Relaxed crystal structures

ZnAl2GeP4 (I-4), relaxed in r2SCAN:
{"group": "I-4", "cell": {"a": 5.446, "c": 10.91}, "sites": [["Al", "2a", 0, 0, 0], ["Ge", "2b", 0, 0, 0.5], ["Al", "2c", 0, 0.5, 0.25], ["Zn", "2d", 0, 0.5, 0.75], ["P", "8g", 0.2532, 0.253, 0.1254]]}

ZnAl6GeP8 (Cm), relaxed in r2SCAN:
{"group": "Cm", "cell": {"a": 13.351, "b": 7.715, "c": 6.346, "beta": 89.98}, "sites": [["Zn", "2a", 0, 0, 0], ["Al", "2a", 0.4982, 0, -0.0026], ["Al", "4b", 0.2524, 0.2479, -0.0089], ["Ge", "2a", 0.1662, 0, 0.5052], ["Al", "2a", 0.665, 0, 0.5039], ["Al", "4b", 0.4197, 0.2478, 0.5099], ["P", "2a", 0.0018, 0, 0.3753], ["P", "2a", 0.5005, 0, 0.3731], ["P", "4b", 0.2508, 0.248, 0.3725], ["P", "2a", 0.1659, 0, 0.8733], ["P", "2a", 0.667, 0, 0.8771], ["P", "4b", 0.4181, 0.2508, 0.8786]]}

ZnAl6GeP8 (Pmn21), relaxed in r2SCAN:
{"group": "Pmn2_1", "cell": {"a": 7.724, "b": 13.327, "c": 6.344}, "sites": [["Zn", "2a", 0, 0.9186, 0], ["Ge", "2a", 0, 0.0846, 0.4988], ["Al", "4b", 0.2482, 0.165, -0.0022], ["Al", "4b", 0.2529, 0.6677, -0.002], ["Al", "2a", 0, 0.417, -0.0024], ["Al", "2a", 0, 0.5842, 0.4979], ["P", "2a", 0, 0.9193, 0.3748], ["P", "2a", 0, 0.0836, 0.8679], ["P", "4b", 0.2482, 0.1648, 0.3733], ["P", "4b", 0.2495, 0.6674, 0.3727], ["P", "2a", 0, 0.4178, 0.3723], ["P", "2a", 0, 0.5857, 0.8726]]}

Mg2AlGe2P5 (C2221), relaxed in r2SCAN:
{"group": "C222_1", "cell": {"a": 26.838, "b": 5.653, "c": 5.723}, "sites": [["Al", "4a", 0.7482, 0, 0], ["Mg", "4a", 0.9512, 0, 0], ["Ge", "4a", 0.1509, 0, 0], ["Mg", "4a", 0.3491, 0, 0], ["Ge", "4a", 0.551, 0, 0], ["P", "4b", 0, 0.282, 0.25], ["P", "8c", 0.1003, 0.7546, 0.2244], ["P", "8c", 0.202, 0.2297, 0.2401]]}

Mg2GaGe2P5 (C2221), relaxed in r2SCAN:
{"group": "C222_1", "cell": {"a": 26.908, "b": 5.643, "c": 5.709}, "sites": [["Ga", "4a", 0.748, 0, 0], ["Mg", "4a", 0.9512, 0, 0], ["Ge", "4a", 0.1512, 0, 0], ["Mg", "4a", 0.3498, 0, 0], ["Ge", "4a", 0.551, 0, 0], ["P", "4b", 0, 0.282, 0.25], ["P", "8c", 0.1003, 0.7552, 0.2238], ["P", "8c", 0.2016, 0.2313, 0.2424]]}

Mg2AlGe2P5 (P21), relaxed in r2SCAN:
{"group": "P2_1", "cell": {"a": 16.948, "b": 6.452, "c": 8.014, "beta": 96.19}, "sites": [["Ge", "2a", 0.03, -0.0018, 0.8787], ["Ge", "2a", 0.6271, -0.0017, 0.7743], ["Ge", "2a", 0.231, -0.0011, 0.6742], ["Ge", "2a", 0.827, 0, 0.5893], ["Mg", "2a", 0.0341, 0.9967, 0.3868], ["Mg", "2a", 0.6337, 0.997, 0.2841], ["Mg", "2a", 0.2378, 0.9953, 0.178], ["Mg", "2a", 0.8366, 0.9973, 0.0853], ["Al", "2a", 0.4353, -0.0021, 0.9837], ["Al", "2a", 0.4317, -0.002, 0.4867], ["P", "2a", 0.024, 0.3594, 0.8939], ["P", "2a", 0.6208, 0.3617, 0.7795], ["P", "2a", 0.2255, 0.3608, 0.6647], ["P", "2a", 0.8266, 0.3614, 0.5749], ["P", "2a", 0.0411, 0.388, 0.3705], ["P", "2a", 0.6361, 0.3927, 0.2782], ["P", "2a", 0.2413, 0.3893, 0.1896], ["P", "2a", 0.8373, 0.3896, 0.1034], ["P", "2a", 0.4329, 0.3687, 0.9991], ["P", "2a", 0.4375, 0.3679, 0.4732]]}

Mg2AlGe2P5 (I-4), relaxed in r2SCAN:
{"group": "I-4", "cell": {"a": 5.69, "c": 53.667}, "sites": [["Mg", "2a", 0, 0, 0], ["Ge", "2b", 0, 0, 0.5], ["Ge", "4e", 0, 0, 0.0992], ["Mg", "4e", 0, 0, 0.1997], ["Ge", "4e", 0, 0, 0.3003], ["Mg", "4e", 0, 0, 0.4011], ["Al", "4f", 0, 0.5, 0.049], ["Al", "4f", 0, 0.5, 0.9499], ["Mg", "4f", 0, 0.5, 0.1503], ["Ge", "4f", 0, 0.5, 0.8511], ["Ge", "2c", 0, 0.5, 0.25], ["Mg", "2d", 0, 0.5, 0.75], ["P", "8g", 0.2671, 0.2634, 0.0255], ["P", "8g", 0.2303, 0.7611, 0.0735], ["P", "8g", 0.2453, 0.2259, 0.1244], ["P", "8g", 0.2811, 0.7522, 0.1746], ["P", "8g", 0.2498, 0.2796, 0.2248]]}
